Relaxed surfaces of Mg2Ti3O8 (P63mc)

Miller indices refer to the conventional cell with roughly a = 6.0 Å, c = 9.5 Å. A slab's termination, or an adsorbate's site, needn't be the most stable one. Unless it was free, the lattice is the bulk crystal's, which may come from another functional.

A (10-10) slab (12 Mg, 48 O and 18 Ti atoms), relaxed in r2SCAN+rVV10 with the first 38 atoms held:
78
Lattice="5.9031 0 0 0 9.2771 0 0 0 30.0367" pbc="T T F"
Ti 1.51 1.611 11.63
Ti 4.393 1.611 11.63
O 1.503 7.172 11.626
O 4.4 7.172 11.626
O 0 0.471 12.269
O 2.952 0.603 12.462
O 2.952 5.241 12.462
O 0 5.11 12.655
O 1.503 2.533 13.299
O 4.4 2.533 13.299
Ti 1.51 6.25 13.295
Ti 4.393 6.25 13.295
Ti 2.952 1.611 14.127
O 2.952 7.172 14.135
Mg 0 0.016 14.166
Mg 0 3.655 14.166
O 0 7.303 14.166
O 1.309 5.11 14.922
O 4.595 5.11 14.922
O 1.643 0.471 15.115
O 4.26 0.471 15.115
O 0 2.533 15.902
O 2.952 2.664 15.87
Mg 2.952 4.655 15.87
Ti 0 6.25 15.91
Mg 2.952 8.294 15.87
Ti 1.442 1.611 16.742
Ti 4.461 1.611 16.742
O 1.449 7.172 16.738
O 4.455 7.172 16.738
O 2.952 0.471 17.381
O 0 0.603 17.574
O 0 5.241 17.574
O 2.952 5.11 17.768
O 1.449 2.533 18.411
O 4.455 2.533 18.411
Ti 1.442 6.25 18.407
Ti 4.461 6.25 18.407
O 0 5.405 7.345
O 2.952 5.455 7.395
Ti 1.411 6.153 8.244
Ti 4.492 6.153 8.244
O 1.521 2.358 8.279
O 4.382 2.358 8.279
Mg 2.952 3.689 8.852
O 0 7.336 8.886
Ti 0 1.8 9.048
Mg 2.952 1.028 9.057
O 2.952 7.325 9.102
O 1.611 5.102 9.737
O 4.292 5.102 9.737
O 1.308 0.5 10.035
O 4.595 0.5 10.035
O 2.952 2.513 10.721
Mg 0 8.355 10.682
O 0 2.717 10.767
Mg 0 4.671 10.788
Ti 2.952 6.445 10.759
Mg 2.952 0.033 19.248
Ti 0 1.806 19.277
O 0 7.151 19.316
O 2.952 7.356 19.269
Mg 2.952 3.716 19.355
O 1.644 5.138 20.001
O 4.259 5.138 20.001
O 1.34 0.463 20.3
O 4.563 0.463 20.3
O 0 2.687 20.935
Mg 0 5.667 20.979
Ti 2.952 6.438 20.988
O 2.952 2.697 21.151
Mg 0 8.328 21.185
Ti 1.54 1.514 21.793
Ti 4.363 1.514 21.793
O 1.431 6.996 21.757
O 4.473 6.996 21.757
O 0 0.817 22.641
O 2.952 0.766 22.691

A (10-10) slab (16 Mg, 64 O and 24 Ti atoms), relaxed in r2SCAN+rVV10 with the first 40 atoms held:
104
Lattice="5.9031 0 0 0 9.2771 0 0 0 35.149" pbc="T T F"
Ti 2.952 1.611 14.127
O 2.952 7.172 14.135
Mg 0 0.016 14.166
Mg 0 3.655 14.166
O 0 7.303 14.166
O 1.309 5.11 14.922
O 4.595 5.11 14.922
O 1.643 0.471 15.115
O 4.26 0.471 15.115
O 0 2.533 15.902
O 2.952 2.664 15.87
Mg 2.952 4.655 15.87
Ti 0 6.25 15.91
Mg 2.952 8.294 15.87
Ti 1.442 1.611 16.742
Ti 4.461 1.611 16.742
O 1.449 7.172 16.738
O 4.455 7.172 16.738
O 2.952 0.471 17.381
O 0 0.603 17.574
O 0 5.241 17.574
O 2.952 5.11 17.768
O 1.449 2.533 18.411
O 4.455 2.533 18.411
Ti 1.442 6.25 18.407
Ti 4.461 6.25 18.407
Ti 0 1.611 19.239
O 0 7.172 19.247
Mg 2.952 0.016 19.279
Mg 2.952 3.655 19.279
O 2.952 7.303 19.279
O 1.643 5.11 20.034
O 4.26 5.11 20.034
O 1.309 0.471 20.227
O 4.595 0.471 20.227
O 2.952 2.533 21.014
O 0 2.664 20.983
Mg 0 4.655 20.983
Ti 2.952 6.25 21.022
Mg 0 8.294 20.983
O 0 5.366 7.365
O 2.952 5.468 7.388
Ti 1.409 6.147 8.235
Ti 4.494 6.147 8.235
O 1.522 2.369 8.293
O 4.381 2.369 8.293
O 0 7.35 8.837
Mg 2.952 3.692 8.913
Mg 2.952 1.03 9.046
Ti 0 1.804 9.051
O 2.952 7.355 9.082
O 1.613 5.127 9.748
O 4.29 5.127 9.748
O 1.308 0.483 10.025
O 4.595 0.483 10.025
O 2.952 2.479 10.727
Ti 2.952 6.529 10.748
Mg 0 8.334 10.653
O 0 2.696 10.773
Mg 0 4.655 10.79
Ti 1.51 1.551 11.628
Ti 4.394 1.551 11.628
O 1.47 7.213 11.612
O 4.433 7.213 11.612
O 0 0.465 12.275
O 2.952 5.295 12.425
O 2.952 0.58 12.472
O 0 5.117 12.657
O 1.508 2.527 13.298
O 4.395 2.527 13.298
Ti 1.523 6.229 13.296
Ti 4.38 6.229 13.296
Ti 1.523 1.591 21.853
Ti 4.38 1.591 21.853
O 1.508 7.166 21.851
O 4.395 7.166 21.851
O 0 0.479 22.492
O 2.952 0.656 22.724
O 2.952 5.218 22.677
O 0 5.103 22.874
O 1.47 2.574 23.537
O 4.433 2.574 23.537
Ti 1.51 6.189 23.521
Ti 4.394 6.189 23.521
Mg 0 0.017 24.359
Ti 2.952 1.891 24.4
O 2.952 7.117 24.422
O 0 7.334 24.376
Mg 0 3.696 24.496
O 1.308 5.122 25.124
O 4.595 5.122 25.124
O 1.613 0.489 25.401
O 4.29 0.489 25.401
O 2.952 2.716 26.067
Mg 2.952 5.669 26.103
Ti 0 6.443 26.098
Mg 2.952 8.331 26.236
O 0 2.711 26.312
Ti 1.409 1.508 26.914
Ti 4.494 1.508 26.914
O 1.522 7.008 26.856
O 4.381 7.008 26.856
O 0 0.727 27.784
O 2.952 0.829 27.761
